Relaxed structures from a DFT study of interstitial H near the interface of Si3N4 on the polar faces of GaN

They can include metastable forms and reference structures, such as a clean host or a free molecule. Learned potentials proposed many of the starting structures, and made any amorphous part.

A periodic cell (Ga75H22N146Si50, charge +1), relaxed in r2SCAN:
293
Lattice="11.4786 0 0 -0.4415 11.4701 0 -0.2932 -0.2245 23.9293" pbc="T T T"
H 7.139 10.283 0.002
N 10.142 1.227 0.427
N 0.023 6.62 0.545
N 9.173 4.407 0.676
N 6.962 1.963 0.774
N 3.821 2.712 0.836
N 0.746 3.558 0.835
N 6.12 4.981 0.758
N 2.153 8.852 0.826
N 10.535 9.62 0.755
N 4.286 11.088 0.778
N 1.67 0.43 0.855
N 3.042 5.77 0.876
N 8.293 7.353 0.919
N 5.247 8.073 0.883
N 7.381 10.393 0.978
Ga 8.705 2.507 1.197
Ga 9.203 10.943 1.236
Ga 0.382 1.675 1.338
Ga 10.124 7.83 1.333
Ga 6.511 0.273 1.43
Ga 3.362 0.9 1.445
Ga 5.671 3.174 1.391
Ga 10.938 4.869 1.412
Ga 7.833 5.559 1.448
Ga 4.741 6.257 1.402
Ga 1.769 7.026 1.36
Ga 0.828 10.176 1.376
Ga 2.565 4.078 1.459
Ga 6.982 8.606 1.543
Ga 3.903 9.334 1.48
N 8.747 2.523 3.217
N 9.191 10.893 3.23
N 0.312 1.728 3.345
N 10.958 4.821 3.343
N 10.099 7.839 3.302
N 6.52 0.196 3.388
N 3.457 0.947 3.407
N 5.629 3.265 3.358
N 2.547 3.995 3.412
N 7.864 5.548 3.373
N 4.803 6.314 3.377
N 1.68 7.089 3.351
N 6.987 8.603 3.45
N 3.897 9.359 3.403
N 0.804 10.123 3.36
Ga 9.999 1.204 3.822
Ga 6.978 2 3.936
Ga 1.662 0.451 3.966
Ga 3.885 2.734 4.02
Ga 0.784 3.494 3.986
Ga 9.195 4.265 3.963
Ga 6.091 5.031 4.009
Ga 3.014 5.807 3.964
Ga -0.061 6.596 4.011
Ga 8.342 7.333 4.003
Ga 5.217 8.079 4.046
Ga 2.112 8.859 4.016
Ga 10.52 9.639 3.951
Ga 7.436 10.414 3.98
Ga 4.333 11.15 4.037
N 9.872 1.198 5.815
H 10.742 1.723 5.826
N 6.957 1.992 5.914
N 9.213 4.272 5.923
N 3.028 5.824 5.937
N 8.346 7.349 5.947
N 10.54 9.652 5.921
N 7.463 10.415 5.939
N 1.728 0.443 5.967
N 3.888 2.745 5.979
N 0.818 3.504 5.97
N 6.114 5.037 5.955
N -0.067 6.571 5.962
N 5.23 8.099 5.982
N 2.13 8.877 5.968
N 4.365 11.139 5.984
Ga 6.572 0.203 6.591
Ga 3.528 0.945 6.624
Ga 8.668 2.536 6.585
Ga 5.656 3.258 6.593
Ga 2.618 4.074 6.606
Ga 10.969 4.788 6.608
Ga 7.881 5.565 6.557
Ga 4.794 6.312 6.597
Ga 1.709 7.09 6.594
Ga 10.105 7.875 6.596
Ga 7.005 8.626 6.569
Ga 3.897 9.36 6.613
Ga 0.814 10.137 6.635
Ga 9.218 10.874 6.605
Ga 0.831 1.826 6.854
N 8.766 2.501 8.523
N 5.671 3.242 8.542
N 7.887 5.569 8.493
N 4.797 6.294 8.542
N 1.723 7.09 8.534
N 10.116 7.913 8.544
N 7.006 8.635 8.512
N 3.899 9.359 8.55
N 6.559 0.198 8.551
N 3.457 0.967 8.579
N 2.584 4.023 8.563
N 11 4.791 8.552
N 0.826 10.152 8.601
N 9.232 10.921 8.552
N 0.436 1.738 8.68
Ga 9.207 4.309 9.136
Ga -0.05 6.611 9.145
Ga 8.341 7.359 9.121
Ga 5.245 8.088 9.144
Ga 10.085 1.233 9.193
Ga 6.994 1.981 9.194
Ga 3.909 2.754 9.233
Ga 6.136 5.023 9.161
Ga 3.026 5.813 9.208
Ga 2.146 8.855 9.233
Ga 7.453 10.402 9.188
Ga 4.336 11.137 9.186
Ga 0.849 3.562 9.308
Ga 10.554 9.683 9.296
Ga 1.751 0.408 9.354
N 8.352 7.381 11.032
N 10.073 1.249 11.126
N 9.204 4.344 11.052
N 6.149 4.988 11.107
N 3.014 5.805 11.147
N -0.053 6.64 11.06
N 5.254 8.051 11.075
N 7.442 10.4 11.15
N 4.286 11.097 11.116
N 7.001 1.965 11.154
N 3.903 2.759 11.181
N 2.154 8.835 11.184
N 1.732 0.426 11.302
N 0.835 3.538 11.272
N 10.562 9.749 11.319
Ga 6.488 0.158 11.72
Ga 8.781 2.57 11.703
Ga 10.959 4.88 11.674
Ga 7.876 5.629 11.722
Ga 4.807 6.256 11.711
Ga 10.097 7.902 11.738
Ga 7.007 8.591 11.706
Ga 5.678 3.222 11.787
Ga 1.683 7.052 11.825
Ga 3.942 9.284 11.762
Ga 3.509 0.967 11.891
Ga 0.355 1.713 11.87
Ga 2.618 4.06 11.945
Ga 9.134 11.006 11.88
Ga 0.938 10.095 12.038
H 0.194 1.509 13.4
N 6.113 -0.005 13.547
H 3.769 1.122 13.463
N 8.953 2.952 13.55
N 10.796 5.203 13.595
N 8.088 5.779 13.633
N 5.023 6.102 13.602
N 10.004 7.823 13.631
N 6.991 8.285 13.591
N 1.408 7.123 13.742
N 4.066 8.68 13.745
N 2.963 4.279 13.807
N 9.037 -0.011 13.927
N 5.591 3.134 13.867
H -0.012 4.537 14.014
N 1.573 9.809 13.962
H 6.562 3.382 14.092
Si 9.152 4.574 14.089
H 4.268 9.616 14.133
Si 8.407 7.423 14.153
Si 5.504 7.61 14.198
Si -0.213 6.839 14.273
Si 4.568 4.65 14.364
H 0.455 2.656 14.458
Si 2.391 8.329 14.488
H 9.336 10.964 14.48
Si 5.611 1.325 14.583
Si 6.97 11.166 14.619
Si 8.844 1.713 14.712
N 0.557 3.401 15.151
N 7.268 1.367 15.28
Si 2.181 3.903 15.273
Si 0.9 10.594 15.255
N 1.527 0.802 15.501
N 10.675 10.639 15.675
N 3.375 2.734 15.848
N 9.205 4.322 15.753
N 4.663 0.453 15.902
N 10.106 1.832 15.905
N 5.699 7.644 15.907
N 8.474 7.856 15.857
N 6.596 10.168 15.927
N -0.382 6.786 16.018
N 4.718 4.829 16.092
Si 10.619 3.456 16.176
N 2.81 8.036 16.171
Si -0.097 0.799 16.281
Si 3.026 1.172 16.278
H 9.042 5.108 16.369
N 1.958 5.252 16.399
Si 7.044 8.582 16.446
Si 9.809 7.58 16.901
Si 4.381 7.922 16.905
N 1.293 10.022 16.895
Si 5.277 10.858 16.92
Si 4.544 3.336 16.985
H 6.431 2.057 17.071
Si 3.453 5.389 17.206
Si 0.505 5.747 17.157
Si -0.361 10.191 17.298
N 4.252 9.572 17.531
N 11.078 4.205 17.616
Si 2.515 9.162 17.605
N 5.7 2.354 17.723
H 6.811 6.039 17.838
N 2.595 1.346 17.925
N 10.306 8.91 17.941
N -0.141 0.31 18.001
N 9.398 6.427 18.089
N 4.069 6.693 18.105
N 6.857 0.113 18.174
N 3.5 3.995 18.199
N 7.088 8.759 18.156
H 2.051 0.603 18.339
H 8.742 2.134 18.644
N 0.607 6.741 18.592
Si 7.927 5.985 18.795
Si 2.671 2.725 18.934
Si 7.374 10.353 18.882
N 9.642 2.198 19.114
Si 10.062 3.879 19.052
Si 5.917 1.266 19.153
N 8.354 4.419 19.337
N 2.109 8.844 19.338
Si 10.361 0.678 19.411
Si 10.567 6.505 19.374
N 8.98 10.664 19.502
Si 10.112 9.29 19.645
Si 6.502 8.118 19.721
Si 4.277 6.27 19.828
Si 1.607 7.262 19.944
N 4.977 -0.073 19.954
N 1.296 3.021 19.962
N 3.808 2.294 20.123
N 10.927 4.97 20.079
N 5.427 4.895 20.172
N 7.498 6.854 20.249
N 2.566 5.854 20.276
N 9.9 7.765 20.319
N 4.894 7.917 20.277
N 6.639 9.747 20.319
N 6.398 2.465 20.373
Si 7.112 4.031 20.433
N 2.14 0.313 20.505
Si 1.125 4.648 20.611
N -0.029 9.882 20.602
Si 1.716 10.058 20.583
Si 3.773 0.734 20.793
Si 4.893 3.36 20.756
Si 4.779 9.729 20.803
Si 1.127 1.592 21.048
N 10.985 0.933 21.128
H -0.389 10.696 21.116
Si 8.693 7.37 21.468
H 0.163 8.228 21.525
N 0.704 7.364 21.568
N 3.135 9.869 21.678
Si 7.26 10.091 21.915
N 8.357 0.285 22.131
N 7.357 4.3 22.173
N 0.773 4.824 22.324
N 8.206 8.744 22.324
N 4.509 3.633 22.415
N 9.544 6.026 22.363
N 5.527 10.143 22.407
H 7.549 0.832 22.454
N 4.069 0.934 22.473
Si 9.796 1.259 22.475
N 1.665 2.292 22.538
N 10.112 3.033 22.514
H 5.487 6.123 22.563
Si -0.166 6.232 22.644
Si 8.963 4.399 22.826
Si 5.779 4.723 22.933
Si 3.418 2.402 23.04
Si 0.372 3.346 23.036
Si 4.043 10.822 22.953
H 1.915 8.624 23.733
H 10.193 9.362 23.662
H 7.947 7.284 23.837
H 4.991 7.902 23.792

A periodic cell (Ga75H22N146Si50, charge +1), relaxed in r2SCAN:
293
Lattice="11.4786 0 0 -0.4415 11.4701 0 -0.2932 -0.2245 23.9293" pbc="T T T"
H 7.231 10.296 0.017
N 10.152 1.226 0.431
N 0.028 6.629 0.541
N 9.174 4.402 0.677
N 1.692 0.418 0.833
N 6.989 1.964 0.799
N 3.837 2.709 0.833
N 0.755 3.561 0.834
N 6.126 4.979 0.76
N 2.165 8.848 0.826
N 10.535 9.632 0.776
N 4.301 11.086 0.778
N 3.054 5.776 0.871
N 8.299 7.354 0.921
N 5.261 8.076 0.888
N 7.411 10.401 1.005
Ga 8.735 2.497 1.232
Ga 0.397 1.658 1.31
Ga 10.128 7.838 1.335
Ga 9.225 10.967 1.3
Ga 6.524 0.269 1.437
Ga 3.376 0.896 1.44
Ga 5.688 3.171 1.397
Ga 2.586 4.08 1.44
Ga 10.936 4.882 1.389
Ga 7.838 5.559 1.448
Ga 4.753 6.26 1.403
Ga 1.777 7.025 1.358
Ga 0.839 10.171 1.372
Ga 6.994 8.613 1.55
Ga 3.914 9.335 1.483
N 0.343 1.702 3.304
N 8.793 2.503 3.262
N 10.951 4.831 3.318
N 10.1 7.844 3.304
N 9.214 10.932 3.289
N 6.529 0.193 3.394
N 3.473 0.943 3.398
N 5.648 3.258 3.364
N 2.558 3.989 3.398
N 7.867 5.55 3.373
N 4.809 6.312 3.381
N 1.687 7.08 3.354
N 3.904 9.358 3.405
N 0.813 10.113 3.354
N 6.996 8.61 3.457
Ga 0.768 3.468 3.838
Ga 7.008 1.991 3.944
Ga 1.687 0.436 3.961
Ga 10.077 1.228 3.97
Ga 3.899 2.726 4.013
Ga 9.194 4.266 3.966
Ga 6.097 5.027 4.012
Ga 3.025 5.799 3.963
Ga -0.064 6.603 4.003
Ga 8.344 7.335 4.008
Ga 5.225 8.081 4.048
Ga 2.12 8.854 4.014
Ga 10.527 9.645 3.963
Ga 7.451 10.424 3.995
Ga 4.344 11.15 4.045
H 1.219 4.536 5.605
N 1.698 0.475 5.945
N 10.118 1.254 5.944
N 7.019 1.978 5.921
N 0.806 3.634 5.886
N 9.179 4.278 5.924
N 10.532 9.659 5.927
N 3.933 2.719 5.973
N 6.102 5.031 5.957
N 3.009 5.781 5.952
N -0.076 6.579 5.961
N 8.341 7.349 5.952
N 5.227 8.097 5.985
N 2.128 8.871 5.966
N 7.463 10.422 5.951
N 4.347 11.151 5.992
Ga 6.563 0.204 6.598
Ga 3.465 0.948 6.627
Ga 0.385 1.677 6.641
Ga 8.758 2.494 6.588
Ga 5.709 3.235 6.595
Ga 10.863 4.84 6.64
Ga 7.858 5.568 6.565
Ga 4.788 6.311 6.599
Ga 1.706 7.089 6.605
Ga 10.096 7.895 6.599
Ga 7.006 8.632 6.574
Ga 3.896 9.367 6.612
Ga 0.811 10.148 6.617
Ga 9.219 10.918 6.606
Ga 2.753 4.007 6.707
N 8.76 2.502 8.535
N 5.671 3.238 8.543
N 7.877 5.571 8.499
N 4.787 6.291 8.543
N 1.716 7.09 8.539
N 10.11 7.912 8.546
N 6.998 8.633 8.515
N 3.892 9.357 8.548
N 6.55 0.197 8.557
N 3.451 0.968 8.576
N 0.397 1.75 8.576
N 2.594 4.016 8.6
N 10.983 4.796 8.557
N 0.818 10.157 8.584
N 9.22 10.92 8.563
Ga 9.189 4.304 9.149
Ga 8.334 7.361 9.125
Ga 5.238 8.087 9.145
Ga 10.084 1.235 9.199
Ga 6.996 1.977 9.197
Ga 6.127 5.02 9.167
Ga 3.02 5.821 9.224
Ga -0.056 6.616 9.153
Ga 2.136 8.866 9.229
Ga 7.447 10.402 9.191
Ga 4.324 11.137 9.184
Ga 1.717 0.444 9.29
Ga 3.92 2.734 9.255
Ga 0.831 3.527 9.259
Ga 10.547 9.688 9.29
N 8.346 7.38 11.036
N 10.069 1.248 11.131
N 9.197 4.343 11.061
N 6.142 4.985 11.112
N -0.058 6.638 11.063
N 5.248 8.048 11.076
N 4.279 11.094 11.114
N 6.997 1.963 11.158
N 3.903 2.753 11.19
N 0.83 3.531 11.239
N 3.007 5.806 11.155
N 2.147 8.835 11.179
N 7.433 10.399 11.155
N 1.716 0.431 11.257
N 10.555 9.747 11.315
Ga 6.478 0.157 11.722
Ga 8.777 2.565 11.707
Ga 10.96 4.872 11.666
Ga 7.87 5.628 11.726
Ga 4.802 6.255 11.716
Ga 10.091 7.902 11.739
Ga 7.001 8.591 11.707
Ga 5.676 3.218 11.795
Ga 1.675 7.056 11.827
Ga 3.935 9.283 11.759
Ga 3.487 0.957 11.88
Ga 0.354 1.712 11.858
Ga 2.608 4.054 11.937
Ga 9.128 11.004 11.877
Ga 0.93 10.105 12.017
H 0.215 1.515 13.392
H 3.715 1.096 13.452
N 6.107 0.001 13.552
N 8.95 2.949 13.553
N 10.796 5.199 13.59
N 8.084 5.776 13.637
N 5.018 6.1 13.605
N 10 7.821 13.632
N 6.986 8.282 13.593
N 1.404 7.125 13.743
N 4.062 8.681 13.743
N 2.956 4.275 13.803
N 9.034 -0.012 13.928
N 5.586 3.13 13.874
H -0.013 4.534 14.013
N 1.568 9.813 13.955
H 6.557 3.382 14.098
Si 9.152 4.572 14.088
H 4.265 9.617 14.129
Si 8.403 7.42 14.154
Si 5.499 7.609 14.199
Si -0.216 6.837 14.271
Si 4.561 4.648 14.364
H 0.452 2.655 14.457
Si 2.386 8.334 14.485
H 9.332 10.961 14.481
Si 5.618 1.327 14.595
Si 6.967 11.165 14.619
Si 8.845 1.71 14.714
N 0.554 3.399 15.151
N 7.27 1.365 15.287
Si 2.178 3.901 15.272
Si 0.896 10.594 15.251
N 1.524 0.801 15.503
N 10.671 10.639 15.675
N 3.372 2.733 15.849
N 9.205 4.322 15.753
N 4.663 0.454 15.905
N 10.104 1.831 15.909
N 5.696 7.643 15.908
N 8.472 7.855 15.858
N 6.593 10.166 15.927
N -0.385 6.784 16.017
N 4.714 4.827 16.092
Si 10.617 3.455 16.177
N 2.807 8.037 16.169
Si -0.098 0.798 16.283
Si 3.023 1.171 16.279
H 9.043 5.108 16.368
N 1.956 5.251 16.398
Si 7.041 8.581 16.445
Si 9.807 7.579 16.901
Si 4.378 7.921 16.904
N 1.291 10.021 16.892
Si 5.275 10.857 16.921
Si 4.541 3.335 16.985
H 6.432 2.06 17.072
Si 3.449 5.387 17.206
Si 0.503 5.746 17.155
Si -0.362 10.189 17.297
N 4.25 9.571 17.531
N 11.077 4.203 17.616
Si 2.513 9.163 17.603
N 5.699 2.355 17.724
H 6.81 6.037 17.838
N 2.595 1.344 17.927
N 10.306 8.908 17.941
N -0.141 0.307 18.003
N 9.398 6.427 18.089
N 4.065 6.692 18.104
N 6.858 0.111 18.173
N 3.497 3.994 18.2
N 7.088 8.758 18.155
H 2.049 0.602 18.339
H 8.744 2.131 18.647
N 0.606 6.74 18.591
Si 7.927 5.983 18.795
Si 2.67 2.723 18.935
Si 7.375 10.351 18.882
N 9.643 2.197 19.118
Si 10.062 3.878 19.053
Si 5.918 1.264 19.152
N 8.355 4.417 19.336
N 2.108 8.844 19.336
Si 10.362 0.676 19.413
Si 10.567 6.504 19.373
N 8.981 10.663 19.504
Si 10.113 9.288 19.645
Si 6.502 8.116 19.72
Si 4.277 6.269 19.827
Si 1.607 7.261 19.941
N 4.979 -0.074 19.953
N 1.295 3.019 19.964
N 3.807 2.294 20.126
N 10.928 4.97 20.079
N 5.428 4.894 20.17
N 7.498 6.852 20.25
N 2.566 5.852 20.274
N 9.9 7.763 20.32
N 4.895 7.915 20.275
N 6.64 9.745 20.318
N 6.399 2.464 20.372
Si 7.113 4.029 20.432
N 2.142 0.311 20.508
Si 1.126 4.647 20.61
N -0.027 9.88 20.602
Si 1.717 10.056 20.584
Si 3.775 0.732 20.793
Si 4.894 3.359 20.753
Si 4.781 9.726 20.803
Si 1.129 1.59 21.05
N 10.987 0.93 21.132
H -0.388 10.693 21.118
Si 8.693 7.368 21.469
H 0.165 8.229 21.523
N 0.706 7.364 21.565
N 3.137 9.867 21.678
Si 7.26 10.087 21.915
N 8.358 0.282 22.136
N 7.359 4.296 22.172
N 0.775 4.825 22.323
N 8.206 8.741 22.327
N 4.513 3.632 22.413
N 9.545 6.022 22.364
N 5.53 10.138 22.407
H 7.552 0.828 22.462
N 4.077 0.931 22.473
Si 9.797 1.254 22.479
N 1.67 2.292 22.539
N 10.116 3.029 22.517
H 5.491 6.121 22.565
Si -0.164 6.233 22.639
Si 8.964 4.393 22.826
Si 5.783 4.721 22.934
Si 3.426 2.399 23.037
Si 0.376 3.347 23.034
Si 4.049 10.818 22.953
H 1.93 8.619 23.732
H 10.168 9.39 23.683
H 7.951 7.288 23.839
H 5.007 7.907 23.797

A periodic cell (Ga75H22N146Si50, charge +1), relaxed in r2SCAN:
293
Lattice="11.4786 0 0 -0.4415 11.4701 0 -0.2932 -0.2245 23.9293" pbc="T T T"
H 7.232 10.317 0.02
N 10.154 1.237 0.44
N 0.03 6.639 0.538
N 9.179 4.412 0.683
N 1.678 0.442 0.848
N 6.982 1.971 0.795
N 3.833 2.72 0.835
N 0.758 3.571 0.832
N 6.12 4.989 0.752
N 2.162 8.866 0.825
N 10.535 9.645 0.777
N 4.297 11.097 0.78
N 3.05 5.783 0.866
N 8.3 7.375 0.912
N 5.26 8.086 0.888
N 7.411 10.414 1.009
Ga 8.731 2.497 1.216
Ga 10.132 7.849 1.331
Ga 9.226 10.98 1.304
Ga 6.518 0.278 1.438
Ga 3.368 0.908 1.447
Ga 0.394 1.688 1.352
Ga 5.682 3.18 1.391
Ga 10.955 4.891 1.392
Ga 7.83 5.582 1.414
Ga 4.746 6.27 1.399
Ga 1.78 7.04 1.354
Ga 0.837 10.19 1.378
Ga 2.578 4.09 1.453
Ga 6.991 8.627 1.549
Ga 3.912 9.345 1.483
N 0.345 1.753 3.341
N 8.784 2.507 3.254
N 10.96 4.846 3.324
N 7.85 5.577 3.35
N 1.69 7.098 3.346
N 10.104 7.856 3.301
N 9.214 10.944 3.293
N 6.526 0.2 3.397
N 3.467 0.953 3.402
N 5.646 3.265 3.361
N 2.564 4.009 3.403
N 4.809 6.323 3.378
N 3.907 9.367 3.405
N 0.811 10.131 3.357
N 6.998 8.62 3.458
Ga 9.175 4.299 3.835
Ga 6.999 1.997 3.94
Ga 1.675 0.458 3.98
Ga 10.081 1.238 3.978
Ga 3.893 2.737 4.018
Ga 0.801 3.521 3.983
Ga 6.088 5.032 3.996
Ga 3.02 5.814 3.97
Ga -0.052 6.616 4
Ga 8.352 7.352 3.993
Ga 5.225 8.089 4.048
Ga 2.119 8.871 4.012
Ga 10.529 9.656 3.965
Ga 7.45 10.434 3.997
Ga 4.336 11.16 4.047
H 10.033 3.499 5.62
N 6.972 1.967 5.922
N 9.305 4.185 5.872
N 6.138 5.015 5.946
N 3.029 5.805 5.942
N 8.364 7.324 5.942
N 10.529 9.655 5.929
N 1.677 0.468 5.958
N 10.076 1.238 5.959
N 3.895 2.743 5.971
N 0.793 3.527 5.956
N -0.047 6.619 5.954
N 5.233 8.09 5.985
N 2.135 8.888 5.963
N 7.455 10.409 5.954
N 4.331 11.155 5.992
Ga 6.538 0.181 6.601
Ga 3.439 0.964 6.622
Ga 0.379 1.733 6.64
Ga 5.657 3.233 6.596
Ga 2.585 4.023 6.6
Ga 7.841 5.598 6.581
Ga 4.788 6.298 6.596
Ga 1.741 7.109 6.595
Ga 10.114 7.896 6.607
Ga 7.006 8.623 6.573
Ga 3.897 9.369 6.611
Ga 0.811 10.158 6.622
Ga 9.217 10.904 6.611
Ga 8.672 2.376 6.66
Ga 11.098 4.886 6.668
N 5.668 3.231 8.541
N 7.899 5.549 8.483
N 4.8 6.28 8.538
N 1.726 7.089 8.534
N 10.117 7.906 8.55
N 7.006 8.617 8.513
N 3.898 9.352 8.547
N 6.548 0.187 8.559
N 3.446 0.964 8.575
N 0.387 1.73 8.604
N 8.75 2.487 8.566
N 2.579 4.017 8.556
N 11.004 4.801 8.571
N 0.819 10.148 8.59
N 9.216 10.908 8.568
Ga 9.216 4.292 9.143
Ga 8.346 7.355 9.127
Ga 5.239 8.078 9.142
Ga 10.094 1.215 9.218
Ga 6.975 1.966 9.217
Ga 3.896 2.746 9.225
Ga 6.13 5.006 9.165
Ga 3.021 5.798 9.204
Ga -0.04 6.622 9.167
Ga 2.141 8.862 9.23
Ga 7.446 10.391 9.195
Ga 4.316 11.135 9.183
Ga 1.71 0.439 9.292
Ga 0.847 3.507 9.267
Ga 10.551 9.684 9.296
N 8.35 7.369 11.033
N 10.065 1.238 11.146
N 9.203 4.336 11.054
N 6.149 4.979 11.106
N 3.011 5.798 11.144
N -0.053 6.635 11.072
N 5.25 8.042 11.073
N 4.278 11.089 11.114
N 6.992 1.955 11.168
N 3.898 2.754 11.173
N 0.831 3.523 11.249
N 2.15 8.83 11.18
N 7.432 10.389 11.157
N 1.718 0.424 11.265
N 10.556 9.741 11.319
Ga 6.476 0.146 11.726
Ga 8.775 2.56 11.709
Ga 10.966 4.866 11.668
Ga 7.875 5.619 11.727
Ga 4.803 6.248 11.709
Ga 10.095 7.898 11.743
Ga 7.001 8.581 11.707
Ga 5.667 3.213 11.791
Ga 1.685 7.049 11.828
Ga 3.936 9.278 11.758
Ga 3.489 0.959 11.872
Ga 0.355 1.705 11.866
Ga 2.61 4.05 11.935
Ga 9.127 10.995 11.887
Ga 0.934 10.1 12.021
H 3.74 1.108 13.446
H 0.212 1.508 13.399
N 6.105 -0.01 13.553
N 8.949 2.947 13.554
N 10.797 5.196 13.592
N 8.086 5.771 13.635
N 5.021 6.095 13.6
N 10 7.817 13.634
N 6.988 8.276 13.591
N 1.407 7.121 13.743
N 4.064 8.676 13.742
N 2.956 4.273 13.802
N 9.032 -0.017 13.933
N 5.584 3.128 13.868
H -0.012 4.531 14.015
N 1.57 9.809 13.957
H 6.556 3.378 14.09
Si 9.153 4.569 14.091
H 4.269 9.612 14.127
Si 8.404 7.416 14.155
Si 5.5 7.604 14.198
Si -0.213 6.833 14.272
Si 4.562 4.645 14.361
H 0.452 2.652 14.458
Si 2.388 8.33 14.486
H 9.331 10.958 14.487
Si 5.61 1.322 14.588
Si 6.965 11.162 14.622
Si 8.842 1.708 14.715
N 0.554 3.396 15.152
N 7.265 1.363 15.282
Si 2.179 3.899 15.271
Si 0.897 10.592 15.252
N 1.524 0.799 15.503
N 10.672 10.637 15.676
N 3.373 2.731 15.847
N 9.206 4.32 15.755
N 4.661 0.451 15.905
N 10.103 1.829 15.909
N 5.697 7.64 15.907
N 8.471 7.852 15.859
N 6.594 10.163 15.929
N -0.384 6.783 16.017
N 4.715 4.826 16.09
Si 10.618 3.452 16.178
N 2.808 8.035 16.17
Si -0.098 0.797 16.282
Si 3.023 1.169 16.279
H 9.045 5.107 16.37
N 1.957 5.249 16.398
Si 7.041 8.578 16.447
Si 9.808 7.577 16.901
Si 4.379 7.92 16.904
N 1.291 10.02 16.893
Si 5.275 10.855 16.922
Si 4.543 3.333 16.983
H 6.431 2.056 17.071
Si 3.451 5.386 17.204
Si 0.505 5.745 17.156
Si -0.361 10.188 17.297
N 4.251 9.569 17.532
N 11.079 4.202 17.617
Si 2.514 9.162 17.604
N 5.7 2.353 17.723
H 6.811 6.037 17.839
N 2.593 1.343 17.926
N 10.305 8.908 17.942
N -0.141 0.307 18.003
N 9.399 6.426 18.09
N 4.067 6.69 18.103
N 6.857 0.111 18.174
N 3.499 3.994 18.199
N 7.088 8.757 18.157
H 2.047 0.602 18.338
H 8.744 2.131 18.65
N 0.608 6.74 18.591
Si 7.928 5.982 18.796
Si 2.671 2.722 18.934
Si 7.374 10.351 18.883
N 9.644 2.197 19.119
Si 10.064 3.878 19.054
Si 5.917 1.264 19.153
N 8.357 4.417 19.337
N 2.11 8.844 19.338
Si 10.363 0.676 19.415
Si 10.568 6.504 19.373
N 8.981 10.663 19.505
Si 10.113 9.289 19.645
Si 6.503 8.116 19.722
Si 4.278 6.269 19.827
Si 1.609 7.262 19.941
N 4.979 -0.075 19.955
N 1.298 3.02 19.964
N 3.811 2.292 20.12
N 10.929 4.97 20.079
N 5.43 4.894 20.17
N 2.567 5.853 20.274
N 7.499 6.852 20.25
N 9.901 7.763 20.32
N 4.895 7.915 20.277
N 6.641 9.745 20.321
N 6.401 2.464 20.373
Si 7.115 4.029 20.434
N 2.142 0.312 20.509
Si 1.128 4.648 20.61
N -0.027 9.881 20.602
Si 1.718 10.057 20.585
Si 3.776 0.733 20.794
Si 4.895 3.359 20.752
Si 4.781 9.727 20.805
N 10.988 0.931 21.134
Si 1.13 1.591 21.05
H -0.387 10.694 21.117
Si 8.694 7.367 21.469
H 0.168 8.231 21.521
N 0.708 7.366 21.563
N 3.138 9.87 21.681
Si 7.261 10.087 21.918
N 8.363 0.28 22.143
N 7.36 4.299 22.174
N 0.776 4.827 22.322
N 8.206 8.739 22.328
N 4.511 3.635 22.41
N 9.547 6.023 22.363
N 5.531 10.141 22.41
H 7.556 0.827 22.466
N 4.076 0.936 22.473
Si 9.802 1.257 22.484
N 1.671 2.294 22.538
N 10.117 3.032 22.519
H 5.489 6.127 22.556
Si -0.161 6.236 22.638
Si 8.967 4.396 22.827
Si 5.778 4.727 22.926
Si 3.423 2.403 23.039
Si 0.379 3.349 23.035
Si 4.049 10.824 22.955
H 1.927 8.64 23.732
H 10.171 9.406 23.684
H 7.955 7.331 23.832
H 5.007 7.92 23.797
